Relaxed surfaces of NbIn23Sb8S48 (Pm)

Miller indices refer to the conventional cell with roughly a = 10.6 Å, b = 15.4 Å, c = 12.4 Å, beta = 115.3°. A slab's termination, or an adsorbate's site, needn't be the most stable one. Unless it was free, the lattice is the bulk crystal's, which may come from another functional.

A (101) slab (46 In, 2 Nb, 96 S and 16 Sb atoms), relaxed in r2SCAN with the first 72 atoms held:
160
Lattice="15.6193 0 0 0 19.6959 0 0 0 28.5498" pbc="T T F"
In 1.937 13.913 11.534
In 5.843 13.925 11.497
In 9.777 13.925 11.497
In 13.683 13.913 11.534
In 3.888 17.201 11.459
In 11.731 17.201 11.459
In 7.81 3.717 12.247
In 0 3.752 12.259
In 1.923 0.365 12.371
In 13.696 0.365 12.371
In 5.851 0.315 12.455
In 9.768 0.315 12.455
In 3.9 3.603 12.51
In 11.719 3.603 12.51
In 2.008 7.566 12.823
In 13.612 7.566 12.823
In 5.873 7.595 12.872
In 9.746 7.595 12.872
S 3.927 5.931 13.256
S 11.692 5.931 13.256
S 0 6.046 13.339
S 7.81 5.957 13.332
S 2.007 15.738 13.305
S 5.768 15.717 13.285
S 9.851 15.717 13.285
S 13.612 15.738 13.305
S 3.896 9.251 13.428
S 11.723 9.251 13.428
S 7.81 18.728 13.419
S 0 18.758 13.379
S 7.81 9.308 13.465
S 0 9.375 13.492
S 3.868 18.843 13.473
S 11.751 18.843 13.473
S 1.879 2.577 13.581
S 5.928 2.561 13.56
S 9.691 2.561 13.56
S 13.74 2.577 13.581
S 7.81 12.847 13.648
S 3.884 12.846 13.702
S 11.736 12.846 13.702
S 0 12.893 13.692
Sb 3.909 15.023 14.902
Sb 11.71 15.023 14.902
Sb 1.952 11.508 15.138
Sb 5.891 11.451 15.118
Sb 9.729 11.451 15.118
Sb 13.667 11.508 15.138
Sb 0 14.932 15.139
Sb 7.81 14.878 15.134
S 3.88 4.072 16.536
S 11.739 4.072 16.536
S 5.948 13.546 16.486
S 9.671 13.546 16.486
S 1.859 13.568 16.543
S 13.76 13.568 16.543
S 0 4.123 16.582
S 7.81 4.137 16.595
S 2.014 7.593 16.563
S 5.789 7.606 16.607
S 9.83 7.606 16.607
S 13.605 7.593 16.563
S 5.911 17.072 16.687
S 9.708 17.072 16.687
S 1.793 17.214 16.701
S 13.826 17.214 16.701
S 0 10.615 16.849
S 7.81 10.62 16.799
S 5.875 0.741 16.86
S 9.745 0.741 16.86
S 3.906 10.761 16.852
S 11.713 10.761 16.852
S 7.81 3.756 7.239
S 0 4.033 7.31
Sb 6.07 2.869 8.734
Sb 9.55 2.869 8.734
Sb 0 5.908 8.835
Sb 1.927 2.74 8.932
Sb 13.692 2.74 8.932
Sb 7.81 6.454 9.483
S 7.81 1.671 10.116
S 1.843 4.841 10.19
S 13.776 4.841 10.19
S 0 1.797 10.283
S 6.026 4.743 10.315
S 9.594 4.743 10.315
S 0 15.001 10.298
S 3.875 14.971 10.259
S 11.744 14.971 10.259
S 7.81 15.056 10.315
S 1.987 18.477 10.322
S 13.632 18.477 10.322
S 5.959 8.27 10.402
S 9.661 8.27 10.402
S 1.746 8.398 10.431
S 13.873 8.398 10.431
S 5.784 18.534 10.361
S 9.835 18.534 10.361
S 5.868 11.654 10.544
S 9.752 11.654 10.544
S 3.699 1.964 10.628
S 11.92 1.964 10.628
S 1.796 11.535 10.808
S 13.824 11.535 10.808
In 3.885 9.989 10.953
In 11.734 9.989 10.953
In 7.81 10.088 11.092
Nb 0 9.953 11.271
In 0 17.296 11.278
In 7.81 17.351 11.264
S 1.783 0.681 17.011
S 13.836 0.681 17.011
In 7.81 18.807 17.355
In 3.929 18.857 17.356
In 11.69 18.857 17.356
In 0 6.432 17.496
In 7.81 6.429 17.503
Nb 0 18.786 17.513
In 5.729 3.047 17.845
In 9.89 3.047 17.845
In 3.882 6.261 17.83
In 11.738 6.261 17.83
In 2.035 3.054 17.869
In 13.585 3.054 17.869
In 0 12.561 18.531
In 1.917 9.137 18.636
In 13.703 9.137 18.636
In 7.81 12.465 18.569
In 5.86 9.056 18.724
In 9.759 9.056 18.724
In 3.919 12.353 18.808
In 11.701 12.353 18.808
In 2.062 16.318 19.04
In 13.558 16.318 19.04
In 5.903 16.405 19.122
In 9.717 16.405 19.122
S 3.958 14.682 19.517
S 11.661 14.682 19.517
S 3.848 1.972 19.626
S 11.772 1.972 19.626
S 1.989 4.934 19.578
S 5.769 4.905 19.573
S 9.851 4.905 19.573
S 13.63 4.934 19.578
S 0 7.861 19.629
S 7.81 14.715 19.596
S 0 14.91 19.617
S 7.81 7.798 19.673
S 3.863 17.986 19.735
S 11.756 17.986 19.735
S 0 18.378 19.702
S 3.858 7.993 19.758
S 11.762 7.993 19.758
S 1.863 11.381 19.837
S 13.757 11.381 19.837
S 7.81 18.085 19.768
S 5.931 11.3 19.852
S 9.688 11.3 19.852
Sb 3.871 4.018 20.877
Sb 11.748 4.018 20.877

A (101) slab (46 In, 2 Nb, 96 S and 16 Sb atoms), relaxed in r2SCAN with the first 52 atoms held:
160
Lattice="15.6193 0 0 0 19.6959 0 0 0 27.3022" pbc="T T F"
Sb 3.909 15.023 12.014
Sb 11.71 15.023 12.014
Sb 5.891 11.451 12.23
Sb 9.729 11.451 12.23
Sb 7.81 14.878 12.246
Sb 1.952 11.508 12.25
Sb 13.667 11.508 12.25
Sb 0 14.932 12.251
S 3.88 4.072 13.648
S 11.739 4.072 13.648
S 5.948 13.546 13.598
S 9.671 13.546 13.598
S 0 4.123 13.694
S 7.81 4.137 13.707
S 2.014 7.593 13.675
S 5.789 7.606 13.719
S 9.83 7.606 13.719
S 13.605 7.593 13.675
S 1.859 13.568 13.655
S 13.76 13.568 13.655
S 5.911 17.072 13.799
S 9.708 17.072 13.799
S 1.793 17.214 13.813
S 13.826 17.214 13.813
S 7.81 10.62 13.911
S 5.875 0.741 13.972
S 9.745 0.741 13.972
S 0 10.615 13.961
S 3.906 10.761 13.964
S 11.713 10.761 13.964
S 1.809 0.625 14.261
S 13.81 0.625 14.261
In 3.919 18.773 14.295
In 11.7 18.773 14.295
In 7.81 18.807 14.397
In 0 6.438 14.611
In 7.81 6.446 14.622
Nb 0 18.783 14.629
In 3.888 6.305 14.829
In 11.731 6.305 14.829
In 1.937 3.016 14.903
In 5.843 3.028 14.866
In 9.777 3.028 14.866
In 13.683 3.016 14.903
In 7.81 12.516 15.616
In 0 12.551 15.628
In 1.923 9.164 15.74
In 13.696 9.164 15.74
In 5.851 9.115 15.825
In 9.768 9.115 15.825
In 3.9 12.402 15.88
In 11.719 12.402 15.88
S 1.937 18.61 6.785
S 5.822 18.603 6.771
S 9.797 18.603 6.771
S 13.682 18.61 6.785
S 3.845 15.111 7.314
S 11.774 15.111 7.314
S 7.81 15.18 7.295
S 5.782 8.558 7.385
S 9.837 8.558 7.385
S 0 15.098 7.355
S 1.762 8.494 7.456
S 13.857 8.494 7.456
S 7.81 2.097 7.724
S 3.88 2.095 7.757
S 11.739 2.095 7.757
S 0 2.2 7.834
S 5.885 11.864 7.784
S 9.734 11.864 7.784
S 1.842 11.655 7.862
S 13.777 11.655 7.862
In 0 17.585 7.913
In 3.88 17.591 7.92
In 7.81 17.64 7.862
In 11.739 17.591 7.92
In 7.81 10.119 8.086
In 3.989 10.249 8.212
In 11.63 10.249 8.212
Nb 0 9.861 8.262
In 5.849 14.217 8.511
In 9.77 14.217 8.511
In 1.93 14.084 8.588
In 13.689 14.084 8.588
In 1.939 0.671 8.846
In 5.858 0.664 8.838
In 9.761 0.664 8.838
In 13.68 0.671 8.846
In 7.81 3.475 9.741
In 2.074 7.429 9.745
In 13.545 7.429 9.745
In 5.885 7.581 9.707
In 9.734 7.581 9.707
In 3.912 3.4 9.811
In 11.707 3.4 9.811
In 0 3.486 9.916
S 0 18.945 9.99
S 3.895 18.939 10.002
S 7.81 18.926 9.973
S 11.724 18.939 10.002
S 3.987 5.883 10.064
S 11.632 5.883 10.064
S 7.81 5.955 10.086
S 0 6.066 10.309
S 0 9.449 10.447
S 3.818 9.206 10.498
S 11.801 9.206 10.498
S 7.81 9.272 10.47
S 1.964 15.718 10.508
S 5.824 15.721 10.502
S 9.796 15.721 10.502
S 13.655 15.718 10.508
S 7.81 12.803 10.842
S 5.889 2.492 10.944
S 9.73 2.492 10.944
S 3.868 12.823 10.861
S 11.752 12.823 10.861
S 0 12.866 10.854
S 1.963 2.516 11.038
S 13.657 2.516 11.038
In 2.034 16.28 16.119
In 13.586 16.28 16.119
In 5.839 16.332 16.189
In 9.78 16.332 16.189
S 0 7.82 16.746
S 7.81 7.781 16.787
S 3.87 7.865 16.835
S 11.749 7.865 16.835
S 3.929 14.691 16.751
S 11.69 14.691 16.751
S 7.81 14.778 16.756
S 0 14.861 16.762
S 3.861 18 16.805
S 11.758 18 16.805
S 5.797 4.457 16.887
S 9.822 4.457 16.887
S 1.938 4.608 16.898
S 13.681 4.608 16.898
S 7.81 18.135 16.888
S 0 18.208 16.855
S 5.927 11.346 16.968
S 9.692 11.346 16.968
S 1.882 11.373 16.98
S 13.738 11.373 16.98
S 3.794 1.694 17.245
S 11.826 1.694 17.245
S 0 1.787 17.227
S 7.81 1.669 17.355
Sb 3.87 3.846 18.445
Sb 11.749 3.846 18.445
Sb 1.962 0.648 18.504
Sb 13.657 0.648 18.504
Sb 0 3.849 18.755
Sb 6.372 0.3 18.943
Sb 9.247 0.3 18.943
Sb 7.81 3.672 18.963
S 1.863 2.488 20.089
S 13.756 2.488 20.089
S 5.975 2.421 20.179
S 9.645 2.421 20.179

A (100) slab (46 In, 2 Nb, 96 S and 16 Sb atoms), relaxed in r2SCAN with the first 82 atoms held:
160
Lattice="12.5655 0 0 0 15.6193 0 0 0 33.1833" pbc="T T F"
In 0.281 3.9 11.697
In 0.281 11.719 11.697
S 1.703 1.879 12.115
S 1.707 5.928 12.089
S 1.707 9.691 12.089
S 1.703 13.74 12.115
S 7.76 5.911 12.218
S 7.76 9.708 12.218
S 7.644 1.793 12.301
S 7.644 13.826 12.301
In 6.533 3.919 13.496
S 11.199 3.927 13.503
In 6.533 11.7 13.496
S 11.199 11.692 13.503
S 11.14 0 13.633
In 6.554 7.81 13.601
S 11.214 7.81 13.582
Nb 6.69 0 13.79
In 9.565 2.008 13.942
In 9.565 13.612 13.942
S 4.928 5.875 14.044
In 9.564 5.873 13.999
S 4.928 9.745 14.044
In 9.564 9.746 13.999
S 5.173 1.809 14.237
S 5.173 13.81 14.237
S 8.406 3.896 15.306
S 8.406 11.723 15.306
S 8.33 0 15.423
S 1.878 3.88 15.422
S 8.374 7.81 15.366
S 1.878 11.739 15.422
S 1.858 0 15.487
S 1.852 7.81 15.506
In 3.419 1.937 15.985
In 3.391 5.843 15.958
In 3.391 9.777 15.958
In 3.419 13.683 15.985
S 11.404 2.014 17.199
S 11.415 5.789 17.243
S 11.415 9.83 17.243
S 11.404 13.605 17.199
S 5.378 0 17.349
S 5.424 3.884 17.334
S 5.397 7.81 17.287
S 5.424 11.736 17.334
In 0.307 0 17.436
In 0.305 7.81 17.449
In 0.53 3.888 17.558
In 0.53 11.731 17.558
Sb 7.299 1.952 17.913
Sb 7.339 5.891 17.867
Sb 7.339 9.729 17.867
Sb 7.299 13.667 17.913
S 2.718 2.007 18.429
S 2.726 5.768 18.402
S 2.726 9.851 18.402
S 2.718 13.612 18.429
S 8.897 7.81 18.91
S 8.926 0 18.952
S 8.801 3.906 19.027
S 8.801 11.713 19.027
Sb 4.134 3.909 19.459
Sb 4.134 11.71 19.459
Sb 4.331 0 19.619
Sb 4.375 7.81 19.587
In 11.07 1.923 19.772
In 11.155 5.851 19.821
In 11.155 9.768 19.821
In 11.07 13.696 19.772
S 0.136 0 19.997
S 0.183 7.81 20.017
S 0.11 3.868 20.121
S 6.204 5.948 20.096
S 6.204 9.671 20.096
S 0.11 11.751 20.121
S 6.212 1.859 20.157
S 6.212 13.76 20.157
In 8.102 7.81 21.334
In 8.077 0 21.362
In 8.332 3.9 21.506
In 8.332 11.719 21.506
S 10.021 7.81 7.171
S 10.264 3.709 7.303
S 10.264 11.91 7.303
S 10.466 0 7.361
S 3.563 5.878 7.487
S 3.563 9.741 7.487
S 3.978 1.898 7.555
S 3.978 13.722 7.555
S 7.221 5.278 7.781
S 7.221 10.342 7.781
Sb 11.893 5.864 7.978
In 5.258 7.81 7.983
Sb 11.893 9.755 7.978
S 7.572 1.658 8.066
Sb 12.067 1.976 8.052
In 5.126 4.02 8.112
In 5.126 11.599 8.112
Sb 12.067 13.643 8.052
S 7.572 13.961 8.066
In 5.533 0 8.351
S 1.342 0 9.13
S 0.775 7.81 9.141
Sb 8.619 3.763 9.163
S 0.899 4.147 9.232
S 0.899 11.473 9.232
Sb 8.619 11.856 9.163
Sb 9 0 9.395
Sb 8.973 7.81 9.35
In 3.059 5.867 9.998
In 3.059 9.752 9.998
In 3.154 1.833 10.071
S 10.537 5.932 10.062
S 10.537 9.688 10.062
In 3.154 13.786 10.071
S 11.043 1.909 10.275
S 11.043 13.71 10.275
S 4.641 7.81 10.497
S 4.597 3.898 10.585
S 4.597 11.721 10.585
S 4.798 0 10.749
In 0.053 0 11.431
In 0.125 7.81 11.593
S 3.294 5.89 21.931
S 9.779 5.926 21.936
S 3.294 9.729 21.931
S 9.779 9.693 21.936
S 3.2 1.768 22.004
S 9.777 1.874 21.965
S 9.777 13.745 21.965
S 3.2 13.851 22.004
In 2.065 3.902 23.213
In 2.065 11.717 23.213
S 6.675 3.926 23.269
In 2.091 7.81 23.301
S 6.675 11.693 23.269
S 6.703 7.81 23.354
Nb 2.19 0 23.458
S 6.624 0 23.45
In 5.022 1.999 23.736
S 0.486 5.867 23.667
S 0.486 9.753 23.667
In 5.022 13.62 23.736
S 0.629 1.817 23.816
In 5.007 5.883 23.795
In 5.007 9.736 23.795
S 0.629 13.802 23.816
In 10.872 1.914 24.592
In 10.823 5.879 24.628
In 10.823 9.741 24.628
In 10.872 13.705 24.592
S 3.877 3.873 25.045
S 3.877 11.746 25.045
S 3.842 7.81 25.117
S 3.681 0 25.188
S 9.843 3.879 25.484
S 9.843 11.741 25.484
S 9.843 0 25.578
S 9.852 7.81 25.637
